Relaxed structures from a DFT study of the reaction Si-CH3 + HF → Si-F + CH4 of one molecule with one Si-CH3 bond in hydrogenated amorphous silicon carbonitride (SiCN:H) with 39% H (modelled as Si36N22C28H54)

They can include metastable forms, forms that only their symmetry keeps from distorting, and reference structures, such as a clean host or a free molecule. Many lattices were held, and may come from another functional. Learned potentials proposed many of the starting structures, and made any amorphous part.

A cell of the film with the gas or its products, at a minimum along the reaction's path (28 C, 1 F, 55 H, 22 N and 36 Si atoms), relaxed in r2SCAN+rVV10:
142
Lattice="11.2074 -0.1609 0 -0.1613 11.5685 -0.4409 -0.002 -0.445 11.0987" pbc="T T T"
C 5.675 8.302 -0.273
Si 3.865 2.1 -0.013
H 0.114 8.35 0.025
N 8.276 6.785 0.143
H 1.339 7.05 0.074
N 6.618 10.902 0.235
C 5.773 2.325 0.336
N 3.487 3.776 0.271
Si 4.924 6.774 0.408
Si 7.656 5.201 0.494
N 5.907 5.357 0.629
H 6.344 0.241 0.71
H 10.148 10.563 0.687
N 9.139 10.499 0.798
Si 2.935 11.002 0.844
H 8.712 7.266 0.926
Si 5.878 9.594 1.013
Si 5.052 3.921 1.073
H 6.054 1.747 1.225
N 3.324 1.166 1.328
H 2.323 8.116 1.401
N 4.351 10.167 1.662
H 0.939 -0.025 1.865
H 0.513 2.35 1.905
F 4.491 7.122 1.923
H 0.998 9.874 1.97
C 1.457 10.864 1.953
C 8.301 4.613 2.145
N 7.139 9.058 2.052
H 9.396 4.607 2.2
H 7.962 3.583 2.331
C 1.888 7.732 2.316
H 0.805 7.883 2.311
H 2.117 6.668 2.387
Si 8.642 9.842 2.362
H 6.961 8.229 2.615
H 10.51 10.925 2.607
H 0.641 4.833 2.691
H 9.595 8.741 2.694
C 4.458 3.591 2.782
Si 3.596 1.922 2.937
H 3.783 4.422 3.028
H 7.918 5.237 2.962
H 2.341 8.273 3.144
H 5.84 1.204 3.318
Si 4.539 10.693 3.327
Si 0.567 2.583 3.375
H 5.243 3.577 3.539
N 0.546 4.302 3.55
C 4.885 0.93 3.788
H 5.769 7.421 3.828
H 9.507 2.123 3.906
N 8.559 10.833 3.902
H 3.663 6.205 4.034
C 2.102 1.785 4.113
Si 1.847 -0.132 4.168
N 10.389 1.683 4.171
N 3.049 10.524 4.248
Si 10.307 -0.048 4.331
N 5.884 10.053 4.291
H 0.903 7.476 4.375
H 7.267 1.883 4.666
N 0.322 11.172 4.83
H 5.212 4.744 4.895
Si 5.779 8.42 4.925
Si 7.198 11.052 5.004
Si 0.568 5.092 5.089
H 9.426 5.652 5.185
C 1.258 6.839 5.185
Si 3.133 6.807 5.268
H 8.238 8.163 5.256
Si 5.098 1.264 5.605
C 6.954 1.34 5.567
H 9.599 3.974 5.73
C 10.049 4.97 5.779
C 4.088 8.371 5.785
Si 2.327 2.54 5.882
C 7.379 7.921 5.9
Si 3.493 10.175 5.879
H 7.4 4.533 5.994
H 7.326 6.828 6.005
N 1.637 4.136 6.055
H 0.837 7.268 6.104
Si 4.976 4.387 6.31
C 4.143 2.65 6.44
H 9.625 1.855 6.531
N 4.779 -0.097 6.711
C 6.807 4.138 6.828
H 10.011 5.309 6.822
C 3.773 5.791 6.835
H 0.298 2.175 6.942
C 7.382 10.63 6.894
Si 0.842 -0.123 6.988
Si 7.336 2.33 7.095
C 2.167 10.431 7.147
C 1.248 1.671 7.171
H 1.729 9.438 7.274
Si 4.285 7.482 7.396
H 10.238 9.696 7.357
C 9.085 1.837 7.485
Si 2.19 4.995 7.46
Si 7.277 8.837 7.529
C 10.429 10.751 7.61
H 7.08 4.744 7.7
H 1.223 6.073 7.787
Si 5.95 -0.185 8.003
N 5.77 8.098 8.021
Si 8.935 0.087 8.195
H 9.641 2.441 8.211
Si 4.573 2.294 8.278
C 6.265 1.587 8.447
H 0.826 8.913 8.638
H 10.854 10.717 8.628
N 3.369 8.062 8.802
Si 3.061 11.003 8.77
Si 1.717 2.246 8.87
N 2.179 3.946 8.857
N 4.776 3.875 8.977
C 4.873 10.556 8.974
H 7.082 6.209 9.128
H 9.245 8.586 9.173
H 8.113 4.011 9.304
H 5.708 4.097 9.312
C 8.166 8.791 9.283
C 3.271 1.302 9.358
Si 4.912 8.741 9.366
Si 1.896 8.592 9.599
H 0.326 6.838 9.746
H 0.6 2.035 9.838
H 3.367 6.622 9.882
C 8.487 0.403 10.037
Si 3.443 4.312 9.982
Si 7.13 1.827 10.105
Si 7.366 7.292 10.105
H 5.258 -0.394 10.286
C 8.093 3.483 10.267
N 2.464 10.127 10.283
H 9.402 0.86 10.457
H 9.151 3.233 10.451
C 0.869 7.355 10.548
Si 8.107 10.339 10.508
N 3.571 5.889 10.573

A cell of the film after the reaction, with the volatile product taken out (27 C, 1 F, 51 H, 22 N and 36 Si atoms), relaxed in r2SCAN+rVV10:
137
Lattice="11.2074 -0.1609 0 -0.1613 11.5685 -0.4409 -0.002 -0.445 11.0987" pbc="T T T"
C 5.639 8.302 -0.259
Si 3.816 2.104 -0.025
C 1.289 7.994 0.021
N 3.43 3.786 0.229
N 8.231 6.783 0.17
N 6.599 10.908 0.24
C 5.717 2.341 0.336
Si 4.826 6.79 0.395
H 0.373 8.504 0.351
Si 7.58 5.214 0.53
H 6.327 0.249 0.725
N 5.829 5.396 0.686
H 10.129 10.56 0.68
N 9.121 10.511 0.8
Si 2.929 10.998 0.849
H 1.951 7.841 0.876
H 8.655 7.267 0.958
Si 5.864 9.599 1.017
Si 4.974 3.939 1.07
H 5.996 1.765 1.227
N 3.279 1.163 1.323
H 0.708 11.276 1.421
N 4.345 10.17 1.668
F 4.179 7.147 1.835
H 0.452 2.19 1.89
N 7.13 9.057 2.048
C 1.484 10.741 1.977
H 1.184 9.692 2.076
C 8.219 4.615 2.178
H 9.313 4.558 2.222
H 7.831 3.607 2.384
Si 8.63 9.841 2.36
H 0.723 4.716 2.558
H 6.957 8.222 2.603
H 10.51 10.953 2.606
H 9.592 8.748 2.683
C 4.37 3.592 2.771
Si 3.559 1.905 2.931
H 3.675 4.407 3.01
H 7.874 5.267 2.991
H 5.817 1.201 3.311
Si 0.535 2.51 3.341
Si 4.526 10.69 3.333
N 0.542 4.231 3.432
H 5.154 3.603 3.528
C 4.863 0.928 3.782
H 1.281 7.219 3.784
H 5.766 7.448 3.803
N 8.55 10.823 3.903
H 9.485 2.119 3.957
H 3.869 6.218 4.001
C 2.071 1.737 4.095
Si 1.831 -0.176 4.169
N 10.369 1.676 4.209
Si 10.296 -0.058 4.344
N 5.881 10.062 4.289
N 3.041 10.503 4.259
H 7.246 1.881 4.665
C 1.38 6.811 4.802
N 0.306 11.136 4.835
H 5.234 4.699 4.888
Si 0.618 5.092 4.928
Si 5.785 8.432 4.919
H 9.489 5.725 5.015
Si 7.192 11.053 5.004
Si 3.215 6.798 5.184
H 8.241 8.169 5.26
H 0.817 7.486 5.461
Si 5.08 1.254 5.599
C 6.938 1.336 5.567
C 10.115 5.081 5.646
H 9.646 4.093 5.692
Si 2.306 2.525 5.846
C 4.097 8.369 5.781
C 7.378 7.922 5.896
Si 3.475 10.155 5.89
N 1.63 4.135 5.966
H 7.403 4.534 6.007
H 7.325 6.829 5.994
Si 4.973 4.369 6.305
C 4.122 2.638 6.423
H 9.613 1.868 6.542
N 4.756 -0.106 6.714
H 10.114 5.501 6.659
C 6.801 4.133 6.834
C 3.767 5.79 6.792
H 0.276 2.152 6.897
C 7.372 10.628 6.894
Si 0.826 -0.141 6.99
C 1.23 1.662 7.139
Si 7.32 2.325 7.097
C 2.139 10.398 7.169
H 1.694 9.41 7.335
Si 2.163 5.004 7.376
Si 4.271 7.479 7.389
H 10.23 9.694 7.402
C 9.069 1.841 7.493
Si 7.267 8.832 7.531
H 1.198 6.11 7.642
C 10.417 10.755 7.631
H 7.063 4.732 7.714
Si 5.938 -0.19 7.999
N 5.761 8.09 8.022
Si 8.919 0.091 8.204
H 9.614 2.448 8.226
Si 4.549 2.276 8.258
C 6.243 1.582 8.442
H 10.851 10.745 8.646
Si 1.688 2.256 8.829
N 2.147 3.96 8.784
N 3.365 8.066 8.805
H 0.781 8.668 8.822
Si 3.048 11.007 8.765
N 4.754 3.859 8.941
C 4.863 10.557 8.968
H 7.05 6.203 9.146
H 9.219 8.574 9.197
C 3.241 1.306 9.337
H 8.069 4.031 9.337
H 5.68 4.085 9.291
C 8.141 8.786 9.296
Si 4.908 8.743 9.363
Si 1.955 8.579 9.722
H 0.572 2.062 9.8
H 3.38 6.607 9.764
Si 3.411 4.305 9.92
C 8.456 0.413 10.043
Si 7.086 1.835 10.111
Si 7.33 7.287 10.123
H 5.247 -0.394 10.282
C 8.027 3.499 10.297
N 2.47 10.164 10.277
H 9.368 0.874 10.466
H 9.084 3.256 10.503
N 3.558 5.88 10.468
Si 8.086 10.346 10.512
H 0.996 6.566 10.737

A cell of the film after the gas was taken out (28 C, 54 H, 22 N and 36 Si atoms), relaxed in r2SCAN+rVV10:
140
Lattice="11.2074 -0.1609 0 -0.1613 11.5685 -0.4409 -0.002 -0.445 11.0987" pbc="T T T"
C 5.524 8.357 -0.26
C 0.979 7.978 -0.199
Si 3.71 2.152 -0.025
H 0.069 8.523 0.092
N 3.312 3.837 0.222
N 8.107 6.83 0.185
N 6.519 10.968 0.237
C 5.607 2.398 0.339
Si 4.634 6.865 0.402
Si 7.432 5.273 0.542
H 6.248 0.308 0.726
N 5.683 5.468 0.694
H 1.506 7.646 0.69
H 10.048 10.624 0.689
N 9.04 10.569 0.806
Si 2.842 11.036 0.84
H 8.537 7.312 0.97
Si 5.78 9.656 1.001
Si 4.853 4 1.069
H 5.88 1.823 1.234
N 3.178 1.201 1.321
H 0.62 11.267 1.415
H 3.004 8.091 1.746
N 4.274 10.24 1.661
H 0.353 2.201 1.893
C 3.664 7.245 1.927
N 7.042 9.111 2.036
C 1.405 10.744 1.97
H 1.115 9.689 2.061
H 9.157 4.632 2.247
C 8.063 4.669 2.195
H 3.052 6.368 2.165
H 7.693 3.652 2.393
Si 8.545 9.888 2.358
H 0.545 4.738 2.532
H 6.882 8.262 2.572
H 10.432 10.999 2.604
H 9.5 8.787 2.677
C 4.255 3.63 2.772
H 4.271 7.494 2.794
Si 3.472 1.933 2.931
H 3.532 4.415 3.026
H 7.698 5.31 3.008
H 5.741 1.252 3.315
Si 0.455 2.53 3.341
Si 4.459 10.734 3.332
N 0.488 4.251 3.42
H 5.037 3.659 3.531
H 1.279 7.227 3.747
C 4.788 0.972 3.786
H 5.783 7.458 3.854
N 8.471 10.862 3.906
H 9.408 2.154 3.979
C 1.988 1.753 4.093
H 3.866 6.118 4.147
Si 1.751 -0.163 4.163
N 10.293 1.709 4.224
N 2.972 10.529 4.249
Si 10.218 -0.025 4.346
N 5.81 10.094 4.293
H 7.171 1.925 4.674
C 1.338 6.833 4.773
N 0.226 11.152 4.829
H 5.152 4.711 4.922
Si 0.553 5.125 4.909
H 9.424 5.757 4.937
Si 5.737 8.471 4.945
Si 7.118 11.094 5.012
Si 3.155 6.8 5.225
H 8.189 8.22 5.299
H 0.771 7.534 5.402
Si 5.003 1.293 5.602
C 6.861 1.378 5.574
C 10.043 5.146 5.606
H 9.574 4.159 5.692
Si 2.222 2.551 5.843
C 4.036 8.39 5.771
C 7.324 7.969 5.93
Si 3.406 10.186 5.881
N 1.552 4.166 5.954
H 7.312 4.581 6.03
H 7.27 6.875 6.023
Si 4.886 4.395 6.343
C 4.034 2.664 6.431
H 9.528 1.923 6.551
H 10.027 5.614 6.597
N 4.684 -0.075 6.709
C 3.68 5.819 6.837
H 0.185 2.179 6.883
C 6.717 4.171 6.858
C 7.296 10.673 6.905
Si 0.745 -0.112 6.981
C 1.139 1.689 7.127
Si 7.236 2.365 7.109
C 2.066 10.437 7.15
H 1.623 9.449 7.305
Si 2.066 5.03 7.377
Si 4.194 7.519 7.397
H 10.142 9.735 7.422
C 8.986 1.89 7.504
H 1.096 6.136 7.625
Si 7.191 8.881 7.556
C 10.337 10.798 7.634
H 6.98 4.763 7.742
Si 5.858 -0.152 8.003
N 5.675 8.145 8.029
Si 8.84 0.141 8.213
H 9.527 2.499 8.238
Si 4.455 2.295 8.262
C 6.155 1.617 8.448
H 10.778 10.799 8.647
H 0.702 8.798 8.723
Si 1.587 2.277 8.819
N 2.038 3.976 8.77
N 3.268 8.136 8.777
Si 2.96 11.041 8.761
N 4.654 3.877 8.939
C 4.774 10.608 8.972
H 6.949 6.253 9.15
H 9.127 8.603 9.223
C 3.14 1.337 9.338
H 5.573 4.117 9.297
C 8.051 8.831 9.317
H 7.967 4.086 9.355
Si 4.807 8.798 9.365
H 3.283 6.633 9.648
Si 1.832 8.629 9.663
H 0.47 2.074 9.787
Si 3.301 4.341 9.899
C 8.374 0.467 10.05
Si 6.987 1.884 10.12
Si 7.213 7.335 10.135
H 5.156 -0.34 10.284
C 7.909 3.555 10.314
N 2.374 10.189 10.274
N 3.44 5.929 10.373
H 0.65 6.638 10.356
H 9.282 0.933 10.473
H 8.964 3.324 10.543
Si 8.006 10.399 10.516

A cell of the film with the gas or its products, at a minimum along the reaction's path (28 C, 1 F, 55 H, 22 N and 36 Si atoms), relaxed in r2SCAN+rVV10:
142
Lattice="11.2505 -0.0813 -0.3651 -0.0861 11.3931 0.3412 -0.3669 0.3356 11.7494" pbc="T T T"
Si 6.989 0.401 -0.101
H 9.217 2.837 0.022
C 9.484 3.902 0.001
Si 10.922 8.05 0.103
H 3.502 0.828 0.202
H 5.972 1.419 0.277
H 0.155 5.915 0.257
Si 3.961 6.329 0.318
Si 2.479 8.692 0.332
Si 5.381 9.006 0.353
H 9.213 9.607 0.43
N 9.423 8.646 0.67
N 0.947 9.283 0.844
Si 8.107 7.518 0.913
H 9.616 4.269 1.022
N 2.571 7.112 1.005
N -0.055 6.489 1.075
N 3.872 9.433 1.147
H 0.125 3.478 1.2
H 5.987 5.189 1.26
F 1.034 3.415 1.436
C 6.566 8.355 1.627
C 5.127 5.714 1.695
H 8.799 11.17 1.69
C 7.72 11.314 1.825
H 9.628 6.243 2.026
Si 1.311 6.7 2.119
H 7.709 0.783 2.158
H 4.546 4.962 2.25
N 8.688 6.575 2.264
Si 0.883 9.562 2.537
Si 7.059 9.807 2.746
Si 5.693 7.109 2.834
H 9.282 9.358 2.777
H -0.112 10.626 2.766
Si 3.899 9.329 2.922
H 10.99 4.626 3.003
N 0.506 7.969 3.094
H 1.944 1.149 3.251
N 2.085 5.71 3.262
H 4.124 2.987 3.353
N 2.36 9.944 3.37
H 5.24 11.373 3.361
H 9.651 1.056 3.533
H 9.36 4.211 3.543
H 1.84 4.761 3.529
C 5.393 10.299 3.547
N 4.173 7.687 3.579
C 8.594 9.23 3.632
C 10.42 4.208 3.834
Si 8.548 7.364 3.837
H 10.726 3.167 3.957
N 6.866 6.993 4.136
C 1.82 0.923 4.316
H 5.265 2.056 4.354
C 4.404 2.738 4.386
Si 3.023 6.626 4.419
C 9.315 0.65 4.492
H 8.257 0.912 4.623
H 0.821 1.282 4.59
H 6.036 4.908 4.561
H 5.424 10.171 4.639
Si 0.287 8 4.807
Si 9.491 10.19 4.927
Si 1.763 10.517 4.911
H 6.485 6.945 5.076
C 9.988 6.989 5.097
H 9.871 1.162 5.289
Si 2.956 1.994 5.272
Si 4.944 4.28 5.315
C 0.053 9.833 5.305
Si 10.491 5.207 5.407
N 1.876 7.513 5.383
N 1.884 3.305 5.518
N 3.622 5.43 5.545
H 0.958 2.966 5.765
H 8.248 4.551 6.097
Si 2.287 4.657 6.464
H 7.875 9.288 6.544
C 9.244 4.49 6.559
C 8.956 9.504 6.594
C 2.399 10.026 6.596
H 9.463 3.427 6.747
N 0.724 5.297 6.697
H 4.995 10.736 6.706
N 3.516 1.386 6.838
H 6.381 2.972 6.753
Si 9.862 7.857 6.823
C 5.557 3.671 6.983
Si 2.087 8.127 6.976
H 6.747 6.058 7.051
Si 0.594 10.027 7.125
H 0.649 5.992 7.445
Si 3.696 11.033 7.386
H 8.882 0.595 7.55
H 4.229 7.497 7.621
Si 4.188 2.712 7.827
C 0.395 8.262 7.789
H 6.366 8.4 7.937
Si 6.318 5.021 8.046
C 2.996 4.173 8.118
N 8.992 7.049 8.134
Si 9.274 10.585 8.078
Si 9.214 5.306 8.226
C 3.287 7.461 8.19
H 6.372 11.196 8.427
H 2.114 3.827 8.683
C -0.104 10.713 8.722
H 0.307 0.276 8.804
H 10.502 5.013 8.933
N 6.017 8.607 8.873
H 6.009 1.793 9.01
N 3.783 10.485 9.033
H 7.957 3.449 9.078
C 7.785 4.536 9.101
Si 3.564 5.723 9.053
N 5.303 5.844 9.184
C 4.952 1.887 9.29
Si 3.472 8.785 9.54
Si 0.418 9 9.504
C 8.395 9.814 9.529
Si 6.582 10.163 9.47
Si 8.829 7.96 9.652
Si 4.291 0.256 9.924
Si 5.895 7.28 9.999
H 4.921 2.587 10.135
N 10.498 8.168 10.164
H 2.436 1.727 10.427
N 1.94 8.978 10.351
H 8.912 10.296 10.365
H 7.608 1.406 10.745
C 2.957 5.432 10.808
C 2.832 0.844 10.948
Si 7.697 5.111 10.872
H 1.86 5.412 10.866
C 7.604 7.018 10.876
H 3.29 4.403 11.013
C 4.487 7.976 10.976
C 5.69 10.749 11.056
H 10.034 4.353 11.161
H 1.921 11.532 11.397
H 6.48 4.58 11.539

A cell of the film with the gas or its products, at a minimum along the reaction's path (28 C, 1 F, 55 H, 22 N and 36 Si atoms), relaxed in r2SCAN+rVV10:
142
Lattice="11.2505 -0.0813 -0.3651 -0.0861 11.3931 0.3412 -0.3669 0.3356 11.7494" pbc="T T T"
Si 6.998 0.414 -0.035
H 9.221 2.836 0.066
C 9.499 3.899 0.076
H 3.514 0.878 0.239
Si 10.935 8.056 0.171
H 5.975 1.426 0.347
H 0.122 5.899 0.348
Si 3.978 6.339 0.389
Si 2.495 8.698 0.401
Si 5.396 9.018 0.42
H 9.228 9.615 0.485
N 9.44 8.658 0.742
N 0.962 9.286 0.915
Si 8.122 7.529 0.978
H 9.62 4.207 1.115
N 2.591 7.12 1.083
N -0.046 6.499 1.156
N 3.886 9.444 1.216
H 6.009 5.202 1.323
C 6.581 8.369 1.695
H 8.81 11.184 1.75
C 5.149 5.723 1.762
C 7.731 11.327 1.89
H 9.629 6.234 2.091
H 7.725 0.798 2.222
Si 1.324 6.713 2.188
H 4.573 4.97 2.319
N 8.698 6.588 2.333
Si 0.899 9.569 2.606
H 9.298 9.373 2.841
Si 7.075 9.821 2.813
H -0.094 10.635 2.837
Si 5.713 7.12 2.9
Si 3.916 9.339 2.989
H 11.002 4.579 3.052
N 0.525 7.977 3.169
H 1.987 1.134 3.308
N 2.114 5.699 3.309
H 4.179 3 3.409
N 2.376 9.945 3.441
H 5.254 11.381 3.436
H 9.684 1.072 3.601
H 9.371 4.191 3.587
N 4.188 7.694 3.646
C 5.409 10.306 3.618
H 1.77 4.819 3.692
C 8.613 9.247 3.699
C 10.426 4.195 3.894
Si 8.564 7.382 3.9
H 10.72 3.157 4.064
N 6.883 7.009 4.207
C 1.857 0.929 4.376
H 5.315 2.071 4.417
C 4.45 2.748 4.443
Si 3.042 6.63 4.476
C 9.351 0.668 4.562
H 0.862 1.298 4.646
H 6.061 4.935 4.633
H 8.294 0.934 4.695
H 5.441 10.174 4.709
Si 0.3 8.009 4.878
Si 9.512 10.206 4.994
Si 1.783 10.523 4.98
H 6.497 6.994 5.146
C 10.009 7.005 5.162
Si 3 2.002 5.325
H 9.911 1.173 5.361
Si 4.976 4.29 5.381
C 0.074 9.841 5.374
Si 10.46 5.216 5.452
N 1.871 7.466 5.469
N 1.922 3.317 5.558
N 3.644 5.439 5.606
H 1.028 2.934 5.858
H 8.186 4.779 6.107
Si 2.324 4.659 6.52
C 9.158 4.565 6.575
H 7.893 9.305 6.608
H 9.243 3.481 6.719
C 8.974 9.521 6.658
C 2.419 10.019 6.659
H 6.411 2.991 6.823
N 0.688 5.197 6.817
H 5.015 10.73 6.772
N 3.549 1.391 6.891
Si 9.873 7.874 6.894
C 5.579 3.682 7.05
Si 2.099 8.124 7.048
H 6.724 6.091 7.135
Si 0.612 10.03 7.195
Si 3.716 11.034 7.448
H 0.63 5.943 7.522
H 8.905 0.611 7.614
H 0.281 3.786 7.634
H 4.244 7.501 7.691
Si 4.211 2.717 7.887
F 0.084 2.87 7.947
C 0.409 8.259 7.859
H 6.383 8.405 8.012
Si 6.325 5.036 8.124
Si 9.295 10.604 8.144
C 3.021 4.185 8.181
N 8.988 7.078 8.197
Si 9.198 5.332 8.27
C 3.303 7.465 8.261
H 6.382 11.204 8.493
H 2.154 3.818 8.753
C -0.082 10.716 8.789
H 0.323 0.289 8.851
H 10.503 5.043 8.939
N 6.029 8.616 8.946
H 6.024 1.803 9.083
H 7.983 3.469 9.134
Si 3.58 5.731 9.125
N 3.794 10.492 9.097
C 7.796 4.553 9.166
N 5.313 5.851 9.268
C 4.965 1.895 9.355
Si 6.598 10.173 9.538
Si 3.488 8.792 9.609
Si 0.432 9.009 9.574
C 8.412 9.831 9.595
Si 8.84 7.978 9.721
Si 4.302 0.264 9.987
Si 5.913 7.288 10.075
H 4.928 2.596 10.2
N 10.51 8.175 10.232
H 2.419 1.706 10.448
N 1.955 8.981 10.421
H 8.927 10.318 10.43
H 7.611 1.421 10.809
Si 7.735 5.116 10.946
H 1.865 5.434 10.928
C 2.963 5.441 10.879
C 7.621 7.031 10.945
C 2.838 0.852 11.001
C 4.5 7.985 11.047
H 3.291 4.41 11.08
C 5.7 10.759 11.122
H 10.094 4.314 11.311
H 1.941 11.531 11.482
H 6.502 4.601 11.599

A cell of the film with the gas or its products, at a minimum along the reaction's path (28 C, 1 F, 55 H, 22 N and 36 Si atoms), relaxed in r2SCAN+rVV10:
142
Lattice="11.2505 -0.0813 -0.3651 -0.0861 11.3931 0.3412 -0.3669 0.3356 11.7494" pbc="T T T"
Si 7.096 0.412 -0.165
Si 11.031 8.044 0.032
H 3.612 0.824 0.13
H 6.048 1.394 0.225
Si 4.064 6.35 0.24
H 0.139 5.839 0.25
Si 2.587 8.704 0.26
Si 5.492 9.021 0.276
H 9.327 9.613 0.329
N 9.535 8.657 0.592
Si 8.217 7.536 0.837
N 1.052 9.287 0.77
N 2.682 7.129 0.94
N 0.044 6.494 1.026
H 6.111 5.246 1.12
N 3.983 9.447 1.071
C 6.674 8.364 1.547
C 5.247 5.73 1.591
H 8.91 11.156 1.596
C 7.833 11.302 1.745
H 8.339 2.956 1.831
H 9.699 6.182 1.927
Si 1.417 6.712 2.047
H 7.837 0.764 2.084
H 6.569 2.884 2.067
H 4.706 4.944 2.136
N 8.788 6.58 2.178
C 7.514 3.224 2.496
Si 0.994 9.573 2.462
H 7.497 4.308 2.614
Si 5.809 7.115 2.748
H 9.394 9.359 2.697
Si 7.172 9.809 2.669
H 0.003 10.64 2.694
Si 4.013 9.339 2.846
N 0.618 7.983 3.022
H 2.087 1.147 3.177
N 2.22 5.703 3.167
H 4.231 3.012 3.298
H -0.103 4.673 3.287
N 2.474 9.954 3.294
H 5.362 11.38 3.291
H 9.719 1.07 3.463
H 7.665 2.756 3.471
H 9.517 4.263 3.458
N 4.291 7.691 3.498
C 5.509 10.304 3.474
H 1.862 4.835 3.56
C 8.708 9.23 3.555
C 10.566 4.221 3.766
Si 8.665 7.364 3.754
H 10.812 3.166 3.911
N 6.982 6.986 4.052
C 1.938 0.934 4.241
H 5.364 2.069 4.294
C 4.508 2.755 4.329
Si 3.142 6.635 4.338
C 9.421 0.647 4.428
H 0.933 1.295 4.49
H 6.135 4.939 4.508
H 8.363 0.89 4.594
H 5.539 10.172 4.566
Si 0.4 8.011 4.732
Si 9.606 10.191 4.848
Si 1.878 10.526 4.835
H 6.592 6.977 4.99
C 10.104 6.997 5.02
H 9.991 1.158 5.214
Si 3.061 2.01 5.21
C 0.169 9.843 5.23
Si 5.052 4.296 5.256
Si 10.616 5.22 5.335
N 1.989 7.518 5.302
N 1.985 3.318 5.458
N 3.727 5.443 5.479
H 1.06 2.978 5.711
H 8.362 4.577 6.011
Si 2.397 4.67 6.403
C 9.356 4.503 6.477
H 7.989 9.294 6.465
C 9.07 9.511 6.515
C 2.514 10.032 6.52
N 0.839 5.315 6.64
H 5.108 10.753 6.633
H 6.497 2.986 6.683
H 9.564 3.437 6.661
Si 9.976 7.865 6.745
N 3.624 1.398 6.772
C 5.673 3.683 6.922
Si 2.201 8.132 6.897
H 6.857 6.074 6.993
Si 0.709 10.034 7.05
Si 3.807 11.044 7.312
H 0.763 6.01 7.388
H 8.997 0.607 7.462
H 4.344 7.508 7.549
C 0.509 8.27 7.712
Si 4.302 2.721 7.76
H 6.483 8.412 7.857
Si 6.436 5.031 7.986
Si 9.388 10.598 7.995
C 3.112 4.182 8.052
Si 9.343 5.315 8.147
N 9.106 7.059 8.056
C 3.401 7.469 8.116
H 6.482 11.212 8.349
H 2.23 3.836 8.618
C 0.009 10.72 8.645
H 0.418 0.283 8.729
H 10.627 5.02 8.85
N 6.127 8.623 8.79
H 6.123 1.804 8.944
H 8.08 3.469 9.046
C 7.913 4.556 9.034
Si 3.676 5.734 8.983
N 3.891 10.497 8.958
N 5.418 5.848 9.131
C 5.066 1.896 9.223
Si 0.526 9.006 9.43
C 8.508 9.83 9.445
Si 6.695 10.178 9.391
Si 3.577 8.799 9.465
Si 8.941 7.979 9.568
Si 4.405 0.265 9.851
Si 5.998 7.304 9.921
H 5.032 2.594 10.07
N 10.606 8.174 10.09
N 2.047 8.987 10.278
H 9.025 10.312 10.281
H 2.551 1.736 10.355
H 7.699 1.457 10.696
C 3.052 5.454 10.733
Si 7.837 5.18 10.772
H 1.954 5.455 10.774
C 7.705 7.051 10.792
C 2.943 0.85 10.874
H 3.37 4.42 10.941
C 4.592 7.994 10.897
C 5.805 10.76 10.977
H 2.03 11.539 11.314
F 9.194 4.67 11.493
H 6.758 4.538 11.552
